Relaxed surfaces of Pd8Au2Ag (C2/m)

Miller indices refer to the conventional cell with roughly a = 14.3 Å, b = 4.0 Å, c = 6.3 Å, beta = 105.4°. A slab's termination, or an adsorbate's site, needn't be the most stable one. Unless it was free, the lattice is the bulk crystal's, which may come from another functional.

A (112) slab (5 Ag, 10 Au and 40 Pd atoms, net moment 10.2 μB), relaxed in r2SCAN:
55
Lattice="7.4199 0 0 -0.495 10.0979 0 0 0 23.5835" pbc="T T F"
Au 2.124 2.449 7.133
Ag 5.301 6.115 7.112
Pd 4.243 0.603 7.249
Pd 6.853 1.528 7.231
Pd -0.011 4.275 7.245
Pd 2.645 5.205 7.246
Pd 0.559 7.045 7.249
Au 1.069 9.779 7.15
Pd 4.763 3.338 7.27
Pd 3.188 7.959 7.259
Pd 5.838 8.886 7.252
Pd 2.64 0.903 9.506
Pd 5.282 1.826 9.526
Au 0.504 2.726 9.518
Pd 3.188 3.646 9.514
Pd 5.79 4.59 9.489
Au 1.071 5.511 9.517
Pd 3.72 6.405 9.503
Pd 6.339 7.319 9.474
Pd 1.598 8.266 9.513
Ag 4.249 9.169 9.52
Pd 6.905 10.077 9.508
Pd 5.791 0.291 11.78
Pd 1.046 1.195 11.783
Ag 3.688 2.117 11.792
Pd 6.33 3.039 11.801
Pd 1.586 3.944 11.804
Pd 4.221 4.879 11.772
Au 6.865 5.782 11.805
Pd 2.143 6.714 11.808
Pd 4.739 7.619 11.775
Au 0.017 8.551 11.778
Pd 2.661 9.454 11.812
Pd 4.189 0.589 14.07
Au 6.873 1.508 14.065
Pd 2.095 2.408 14.057
Pd 4.737 3.332 14.077
Pd -0.023 4.256 14.076
Ag 2.633 5.163 14.064
Pd 5.283 6.067 14.071
Pd 0.542 7.013 14.11
Pd 3.162 7.927 14.081
Au 5.811 8.822 14.067
Pd 1.092 9.742 14.094
Pd 2.614 0.896 16.314
Pd 3.133 3.632 16.334
Pd 1.043 5.447 16.331
Pd 3.693 6.373 16.325
Pd 6.322 7.287 16.335
Pd 4.237 9.128 16.338
Pd 6.892 10.057 16.339
Pd 0.524 2.707 16.352
Au 5.813 4.554 16.433
Au 5.253 1.785 16.451
Ag 1.581 8.218 16.472

A (51-1) slab (5 Ag, 10 Au and 40 Pd atoms, net moment 10.1 μB), relaxed in r2SCAN:
55
Lattice="7.4279 0 0 0.5339 10.0801 0 0 0 23.598" pbc="T T F"
Ag 1.552 0.298 7.114
Au 0.471 5.787 7.145
Au 3.155 4.863 7.162
Pd 2.63 7.626 7.241
Pd 7.387 8.55 7.243
Pd 6.303 1.22 7.263
Pd 3.688 2.121 7.264
Pd 1.014 3.049 7.255
Pd 5.791 3.962 7.259
Pd 5.253 6.707 7.255
Pd 4.759 9.472 7.255
Pd 7.422 0.013 9.489
Pd 4.743 0.925 9.518
Pd 2.096 1.822 9.492
Ag 6.866 2.747 9.524
Pd 4.197 3.66 9.52
Pd 1.565 4.56 9.519
Pd 6.34 5.479 9.528
Pd 3.69 6.392 9.527
Au 1.051 7.317 9.526
Au 5.791 8.242 9.521
Pd 3.142 9.167 9.492
Au 3.137 0.607 11.779
Pd 0.506 1.526 11.794
Pd 5.296 2.456 11.792
Pd 2.628 3.376 11.77
Pd 7.417 4.286 11.802
Ag 4.756 5.19 11.799
Pd 2.095 6.093 11.796
Pd 6.883 7.004 11.828
Pd 4.216 7.924 11.806
Pd 1.578 8.853 11.804
Au 6.375 9.772 11.819
Pd 1.555 0.287 14.109
Pd 6.37 1.213 14.106
Au 3.72 2.137 14.077
Au 1.033 3.063 14.072
Pd 5.822 3.988 14.071
Pd 3.172 4.901 14.07
Pd 0.519 5.82 14.079
Pd 5.315 6.72 14.078
Ag 2.646 7.633 14.074
Pd 7.416 8.557 14.106
Pd 4.769 9.455 14.08
Pd 4.752 0.908 16.343
Pd 4.259 3.672 16.343
Pd 3.721 6.417 16.339
Pd 1.07 7.331 16.343
Pd 5.824 8.259 16.334
Pd 3.208 9.159 16.335
Pd 2.125 1.83 16.355
Pd 6.882 2.754 16.358
Au 6.357 5.517 16.436
Ag 7.425 0.001 16.484
Au 1.613 4.592 16.453

A (010) slab (6 Ag, 12 Au and 48 Pd atoms, net moment 10 μB), relaxed in r2SCAN:
66
Lattice="6.2844 0 0 2.4631 13.7817 0 0 0 24.2995" pbc="T T F"
Ag 0 0 7.119
Au 1.234 3.78 7.148
Au 7.514 10.002 7.148
Pd 3.743 5.049 7.246
Pd 5.004 8.733 7.246
Pd 2.54 1.257 7.257
Pd 5.029 2.554 7.267
Pd 6.258 6.259 7.257
Pd 2.49 7.523 7.257
Pd 3.718 11.228 7.267
Pd 6.207 12.524 7.257
Pd 4.409 0.621 9.165
Pd 0.618 1.861 9.155
Au 3.142 3.143 9.187
Pd 5.645 4.4 9.197
Pd 1.857 5.663 9.187
Ag 4.374 6.891 9.213
Pd 6.89 8.118 9.187
Pd 3.103 9.382 9.197
Au 5.606 10.638 9.187
Pd 8.129 11.921 9.155
Pd 4.338 13.161 9.165
Ag 0 0 11.146
Pd 2.513 1.225 11.141
Pd 6.235 12.556 11.141
Pd 5.025 2.498 11.152
Au 1.225 3.768 11.163
Pd 3.761 5.031 11.178
Pd 6.275 6.27 11.178
Pd 2.472 7.511 11.178
Pd 4.987 8.75 11.178
Au 7.523 10.013 11.163
Pd 3.723 11.283 11.152
Pd 4.383 0.621 13.122
Pd 0.613 1.859 13.121
Au 3.149 3.122 13.137
Pd 5.633 4.392 13.148
Pd 3.114 9.389 13.148
Au 5.598 10.659 13.137
Pd 8.134 11.922 13.121
Pd 4.364 13.161 13.122
Pd 1.861 5.665 13.159
Ag 4.374 6.891 13.153
Pd 6.887 8.116 13.159
Ag 0 0 15.086
Pd 2.516 1.227 15.112
Pd 5.013 2.491 15.102
Au 1.232 3.747 15.113
Pd 3.755 5.03 15.144
Pd 6.249 6.27 15.134
Pd 2.498 7.512 15.134
Pd 4.992 8.751 15.144
Au 7.515 10.034 15.113
Pd 3.734 11.291 15.102
Pd 6.231 12.554 15.112
Pd 4.401 0.632 17.042
Pd 5.629 4.337 17.032
Pd 1.834 5.633 17.042
Pd 6.914 8.148 17.042
Pd 3.119 9.445 17.032
Pd 4.347 13.15 17.042
Pd 0.63 1.842 17.053
Pd 8.117 11.94 17.053
Au 3.14 3.111 17.152
Ag 4.374 6.891 17.18
Au 5.607 10.67 17.152

A (31-1) slab (8 Ag, 16 Au and 64 Pd atoms, net moment 16.3 μB), relaxed in r2SCAN:
88
Lattice="8.3984 0 0 3.7199 14.0998 0 0 0 25.9848" pbc="T T F"
Ag 0.046 0.011 7.269
Pd 8.486 2.833 7.612
Pd 6.153 9.901 7.641
Pd 6.089 12.653 7.848
Pd 8.444 5.595 7.865
Pd 2.352 1.334 8.079
Pd 8.378 8.373 8.105
Pd 2.348 4.138 8.323
Pd 8.403 11.183 8.348
Au 2.356 6.931 8.441
Au 8.42 13.971 8.441
Au 4.675 2.692 8.654
Au 10.742 9.73 8.665
Pd 4.631 5.466 9.019
Pd 10.701 12.497 9.017
Pd 4.675 8.243 9.223
Pd 6.977 1.212 9.255
Pd 6.953 4.016 9.498
Pd 4.622 11.065 9.505
Pd 6.923 6.794 9.778
Pd 4.63 13.839 9.875
Ag 0.908 2.537 10.163
Ag 6.968 9.585 10.185
Pd 9.285 5.349 10.388
Pd 6.966 12.394 10.404
Pd 3.259 1.061 10.646
Pd 9.303 8.109 10.64
Pd 3.254 3.85 10.893
Pd 9.323 10.895 10.911
Pd 3.259 6.646 11.111
Pd 9.326 13.693 11.129
Au 5.613 2.382 11.386
Au 3.284 9.427 11.382
Au 5.6 5.208 11.637
Au 3.261 12.248 11.66
Pd 5.587 7.984 11.946
Pd 7.925 0.938 11.958
Pd 7.936 3.748 12.218
Pd 5.603 10.797 12.234
Pd 7.93 6.556 12.453
Pd 5.605 13.598 12.476
Pd 1.869 2.269 12.755
Pd 7.932 9.317 12.773
Ag 1.861 5.071 12.982
Ag 7.933 12.115 13.003
Pd 4.204 0.817 13.23
Pd 10.26 7.868 13.211
Pd 4.188 3.588 13.509
Pd 10.261 10.63 13.532
Pd 4.19 6.388 13.751
Pd 10.255 13.437 13.767
Pd 6.547 2.148 14.027
Pd 4.206 9.201 14.038
Au 6.532 4.937 14.324
Au 4.193 11.977 14.347
Au 0.46 0.704 14.599
Au 6.509 7.759 14.603
Pd 8.865 3.492 14.856
Pd 6.534 10.539 14.874
Pd 8.869 6.291 15.074
Pd 6.539 13.335 15.092
Pd 2.815 2.024 15.339
Pd 8.889 9.076 15.345
Pd 2.827 4.792 15.58
Pd 8.907 11.836 15.597
Ag 5.165 0.549 15.821
Ag 2.825 7.601 15.8
Pd 5.164 3.346 16.11
Pd 2.871 10.391 16.207
Pd 5.171 6.121 16.48
Pd 11.239 13.169 16.487
Pd 7.494 1.874 16.73
Pd 5.118 8.942 16.762
Pd 7.491 4.688 16.968
Pd 5.163 11.72 16.966
Au 1.398 0.394 17.331
Au 7.45 7.455 17.32
Au 1.373 3.214 17.543
Au 7.437 10.254 17.544
Pd 9.788 6.002 17.637
Pd 7.445 13.048 17.662
Pd 3.722 1.752 17.905
Pd 9.813 8.812 17.88
Pd 3.705 4.532 18.137
Pd 9.748 11.59 18.12
Pd 3.64 7.284 18.344
Pd 5.986 0.252 18.372
Ag 6.027 3.075 18.716

A (112) slab (4 Ag, 8 Au and 32 Pd atoms), relaxed in RPBE:
44
Lattice="7.5615 0 0 -0.4708 10.2791 0 0 0 21.4139" pbc="T T F"
Au 2.173 2.478 7.121
Ag 5.419 6.209 7.095
Au 1.122 9.938 7.135
Pd 4.335 0.602 7.244
Pd 6.991 1.54 7.226
Pd 0.007 4.333 7.234
Pd 2.704 5.282 7.244
Pd 0.595 7.158 7.247
Pd 3.273 8.092 7.247
Pd 5.987 9.036 7.249
Pd 4.865 3.378 7.262
Pd 2.679 0.892 9.524
Pd 3.261 3.685 9.55
Pd 5.902 4.638 9.524
Pd 3.803 6.492 9.546
Pd 6.479 7.42 9.515
Pd 1.645 8.374 9.546
Pd 5.394 1.824 9.568
Au 0.521 2.757 9.556
Au 1.102 5.576 9.553
Ag 4.358 9.306 9.556
Pd 7.067 10.23 9.552
Pd 2.713 9.585 11.846
Pd 5.898 0.237 11.89
Pd 1.04 1.178 11.862
Ag 3.748 2.103 11.858
Pd 6.462 3.034 11.868
Pd 1.628 3.989 11.899
Pd 4.304 4.917 11.868
Au 7.005 5.832 11.861
Pd 2.205 6.771 11.89
Pd 4.845 7.724 11.864
Au 0.024 8.652 11.858
Pd 4.242 0.528 14.17
Pd 2.119 2.372 14.165
Pd 4.834 3.317 14.167
Pd -0.05 4.251 14.167
Pd 5.402 6.126 14.17
Pd 0.539 7.075 14.18
Pd 3.242 8.031 14.152
Pd 1.116 9.868 14.188
Au 6.985 1.47 14.279
Ag 2.687 5.2 14.319
Au 5.934 8.931 14.293

A (112) slab with H added as an adsorbate (4 Ag, 8 Au, 1 H and 32 Pd atoms), relaxed in RPBE with the first 22 atoms held:
45
Lattice="7.5615 0 0 -0.4708 10.2791 0 0 0 21.4139" pbc="T T F"
Ag 5.419 6.209 5.845
Au 2.173 2.478 5.871
Au 1.122 9.938 5.885
Pd 4.335 0.602 5.994
Pd 6.991 1.54 5.976
Pd 4.865 3.378 6.012
Pd 0.007 4.333 5.984
Pd 2.704 5.282 5.994
Pd 0.595 7.158 5.997
Pd 3.273 8.092 5.997
Pd 5.987 9.036 5.999
Pd 2.679 0.892 8.274
Pd 5.394 1.824 8.318
Au 0.521 2.757 8.306
Pd 3.261 3.685 8.3
Pd 5.902 4.638 8.274
Au 1.102 5.576 8.303
Pd 3.803 6.492 8.296
Pd 6.479 7.42 8.265
Pd 1.645 8.374 8.296
Ag 4.358 9.306 8.306
Pd 7.067 10.23 8.302
Pd 5.892 0.237 10.64
Pd 1.04 1.177 10.614
Ag 3.745 2.103 10.61
Pd 6.46 3.034 10.616
Pd 4.301 4.915 10.62
Au 7 5.832 10.621
Pd 2.201 6.775 10.649
Pd 4.837 7.722 10.62
Au 0.017 8.655 10.618
Pd 2.705 9.587 10.612
Pd 1.625 3.985 10.65
Pd 4.246 0.551 12.931
Pd 2.114 2.372 12.919
Pd 4.828 3.322 12.921
Pd -0.057 4.239 12.92
Pd 5.389 6.118 12.927
Pd 3.26 8.028 12.949
Au 6.976 1.47 13.023
Pd 0.509 7.053 12.964
Au 5.911 8.931 13.047
Pd 1.097 9.895 12.979
Ag 2.676 5.189 13.069
H 1.617 8.286 13.653

A (112) slab with H added as an adsorbate (4 Ag, 8 Au, 1 H and 32 Pd atoms), relaxed in RPBE with the first 22 atoms held:
45
Lattice="7.5615 0 0 -0.4708 10.2791 0 0 0 21.4139" pbc="T T F"
Ag 5.419 6.209 5.845
Au 2.173 2.478 5.871
Au 1.122 9.938 5.885
Pd 4.335 0.602 5.994
Pd 6.991 1.54 5.976
Pd 4.865 3.378 6.012
Pd 0.007 4.333 5.984
Pd 2.704 5.282 5.994
Pd 0.595 7.158 5.997
Pd 3.273 8.092 5.997
Pd 5.987 9.036 5.999
Pd 2.679 0.892 8.274
Pd 5.394 1.824 8.318
Au 0.521 2.757 8.306
Pd 3.261 3.685 8.3
Pd 5.902 4.638 8.274
Au 1.102 5.576 8.303
Pd 3.803 6.492 8.296
Pd 6.479 7.42 8.265
Pd 1.645 8.374 8.296
Ag 4.358 9.306 8.306
Pd 7.067 10.23 8.302
Pd 5.895 0.239 10.645
Pd 1.038 1.183 10.618
Ag 3.746 2.101 10.62
Pd 6.457 3.038 10.617
Pd 1.625 3.994 10.648
Pd 4.3 4.918 10.623
Au 7 5.837 10.613
Pd 2.201 6.777 10.649
Pd 4.839 7.725 10.621
Au 0.02 8.66 10.612
Pd 2.704 9.585 10.618
Pd 2.105 2.4 12.919
Pd 4.823 3.337 12.929
Pd -0.059 4.258 12.921
Pd 5.393 6.14 12.929
Pd 0.524 7.068 12.93
Pd 4.255 0.558 12.987
Au 6.972 1.489 13.028
Pd 3.243 8.016 12.961
Au 5.938 8.938 13.042
Pd 1.08 9.89 12.992
Ag 2.679 5.207 13.075
H 2.693 9.571 13.7

A (112) slab with H added as an adsorbate (4 Ag, 8 Au, 1 H and 32 Pd atoms), relaxed in RPBE with the first 22 atoms held:
45
Lattice="7.5615 0 0 -0.4708 10.2791 0 0 0 21.4139" pbc="T T F"
Ag 5.419 6.209 5.845
Au 2.173 2.478 5.871
Au 1.122 9.938 5.885
Pd 4.335 0.602 5.994
Pd 6.991 1.54 5.976
Pd 4.865 3.378 6.012
Pd 0.007 4.333 5.984
Pd 2.704 5.282 5.994
Pd 0.595 7.158 5.997
Pd 3.273 8.092 5.997
Pd 5.987 9.036 5.999
Pd 2.679 0.892 8.274
Pd 5.394 1.824 8.318
Au 0.521 2.757 8.306
Pd 3.261 3.685 8.3
Pd 5.902 4.638 8.274
Au 1.102 5.576 8.303
Pd 3.803 6.492 8.296
Pd 6.479 7.42 8.265
Pd 1.645 8.374 8.296
Ag 4.358 9.306 8.306
Pd 7.067 10.23 8.302
Pd 5.892 0.236 10.648
Pd 1.035 1.179 10.614
Ag 3.745 2.103 10.637
Pd 6.459 3.038 10.617
Pd 4.302 4.918 10.619
Au 7.001 5.832 10.612
Pd 2.202 6.771 10.643
Pd 4.841 7.723 10.614
Au 0.019 8.651 10.605
Pd 2.707 9.585 10.603
Pd 1.621 3.987 10.653
Pd -0.052 4.264 12.924
Pd 5.393 6.138 12.922
Pd 0.533 7.072 12.93
Pd 3.235 8.034 12.91
Pd 1.099 9.855 12.933
Pd 4.246 0.5 12.993
Au 6.985 1.474 13.021
Pd 2.081 2.377 12.978
Pd 4.853 3.344 12.97
Au 5.929 8.929 13.042
Ag 2.684 5.207 13.068
H 3.73 2.119 13.644

A (112) slab with S added as an adsorbate (4 Ag, 8 Au, 32 Pd and 1 S atoms), relaxed in RPBE with the first 22 atoms held:
45
Lattice="7.5615 0 0 -0.4708 10.2791 0 0 0 21.4139" pbc="T T F"
Ag 5.419 6.209 5.845
Au 2.173 2.478 5.871
Au 1.122 9.938 5.885
Pd 4.335 0.602 5.994
Pd 6.991 1.54 5.976
Pd 4.865 3.378 6.012
Pd 0.007 4.333 5.984
Pd 2.704 5.282 5.994
Pd 0.595 7.158 5.997
Pd 3.273 8.092 5.997
Pd 5.987 9.036 5.999
Pd 2.679 0.892 8.274
Pd 5.394 1.824 8.318
Au 0.521 2.757 8.306
Pd 3.261 3.685 8.3
Pd 5.902 4.638 8.274
Au 1.102 5.576 8.303
Pd 3.803 6.492 8.296
Pd 6.479 7.42 8.265
Pd 1.645 8.374 8.296
Ag 4.358 9.306 8.306
Pd 7.067 10.23 8.302
Pd 5.882 0.236 10.643
Pd 1.029 1.165 10.63
Ag 3.733 2.103 10.607
Pd 6.451 3.037 10.606
Pd 1.614 3.985 10.645
Pd 4.293 4.922 10.614
Au 6.998 5.842 10.631
Pd 2.183 6.779 10.642
Pd 4.819 7.723 10.639
Au 0.006 8.652 10.62
Pd 2.693 9.588 10.61
Pd 4.233 0.565 12.937
Pd 2.087 2.397 12.912
Pd 4.798 3.322 12.914
Pd -0.087 4.243 12.913
Pd 5.374 6.106 12.919
Au 6.942 1.499 13.015
Pd 0.461 7.011 13.043
Pd 3.288 8.009 12.963
Au 5.903 8.95 13.032
Pd 1.062 9.947 13.006
Ag 2.659 5.181 13.059
S 1.639 8.316 14.449

A (112) slab with S added as an adsorbate (4 Ag, 8 Au, 32 Pd and 1 S atoms), relaxed in RPBE with the first 22 atoms held:
45
Lattice="7.5615 0 0 -0.4708 10.2791 0 0 0 21.4139" pbc="T T F"
Ag 5.419 6.209 5.845
Au 2.173 2.478 5.871
Au 1.122 9.938 5.885
Pd 4.335 0.602 5.994
Pd 6.991 1.54 5.976
Pd 4.865 3.378 6.012
Pd 0.007 4.333 5.984
Pd 2.704 5.282 5.994
Pd 0.595 7.158 5.997
Pd 3.273 8.092 5.997
Pd 5.987 9.036 5.999
Pd 2.679 0.892 8.274
Pd 5.394 1.824 8.318
Au 0.521 2.757 8.306
Pd 3.261 3.685 8.3
Pd 5.902 4.638 8.274
Au 1.102 5.576 8.303
Pd 3.803 6.492 8.296
Pd 6.479 7.42 8.265
Pd 1.645 8.374 8.296
Ag 4.358 9.306 8.306
Pd 7.067 10.23 8.302
Pd 1.035 1.192 10.619
Pd 6.455 3.053 10.628
Pd 4.308 4.922 10.624
Au 7.006 5.843 10.603
Pd 2.21 6.78 10.636
Pd 4.85 7.728 10.605
Au 0.023 8.665 10.594
Pd 2.717 9.593 10.619
Pd 5.887 0.241 10.658
Ag 3.749 2.11 10.653
Pd 1.62 3.998 10.653
Pd -0.039 4.315 12.92
Pd 5.402 6.164 12.904
Pd 0.555 7.096 12.912
Pd 3.25 8.041 12.904
Pd 1.095 9.866 12.925
Au 6.984 1.475 13.004
Pd 2.031 2.423 12.986
Pd 4.9 3.406 13.021
Au 5.949 8.924 13.03
Pd 4.264 0.48 13.054
Ag 2.693 5.241 13.067
S 3.698 2.158 14.449

A (112) slab with S added as an adsorbate (4 Ag, 8 Au, 32 Pd and 1 S atoms), relaxed in RPBE with the first 22 atoms held:
45
Lattice="7.5615 0 0 -0.4708 10.2791 0 0 0 21.4139" pbc="T T F"
Ag 5.419 6.209 5.845
Au 2.173 2.478 5.871
Au 1.122 9.938 5.885
Pd 4.335 0.602 5.994
Pd 6.991 1.54 5.976
Pd 4.865 3.378 6.012
Pd 0.007 4.333 5.984
Pd 2.704 5.282 5.994
Pd 0.595 7.158 5.997
Pd 3.273 8.092 5.997
Pd 5.987 9.036 5.999
Pd 2.679 0.892 8.274
Pd 5.394 1.824 8.318
Au 0.521 2.757 8.306
Pd 3.261 3.685 8.3
Pd 5.902 4.638 8.274
Au 1.102 5.576 8.303
Pd 3.803 6.492 8.296
Pd 6.479 7.42 8.265
Pd 1.645 8.374 8.296
Ag 4.358 9.306 8.306
Pd 7.067 10.23 8.302
Pd 5.9 0.249 10.629
Pd 1.048 1.181 10.606
Ag 3.749 2.116 10.602
Pd 6.464 3.046 10.634
Pd 4.289 4.94 10.64
Au 6.995 5.838 10.625
Pd 4.835 7.725 10.622
Au 0.02 8.653 10.615
Pd 2.713 9.592 10.592
Pd 1.62 3.993 10.666
Pd 2.183 6.789 10.661
Pd 4.25 0.544 12.908
Pd 2.129 2.376 12.919
Pd 4.816 3.308 12.916
Pd 3.246 8.069 12.912
Pd 1.115 9.895 12.921
Au 6.988 1.464 13.014
Pd -0.029 4.193 13.001
Pd 5.346 6.174 12.989
Pd 0.58 7.144 13.038
Au 5.923 8.981 13.027
Ag 2.688 5.208 13.077
S 7.011 5.81 14.465
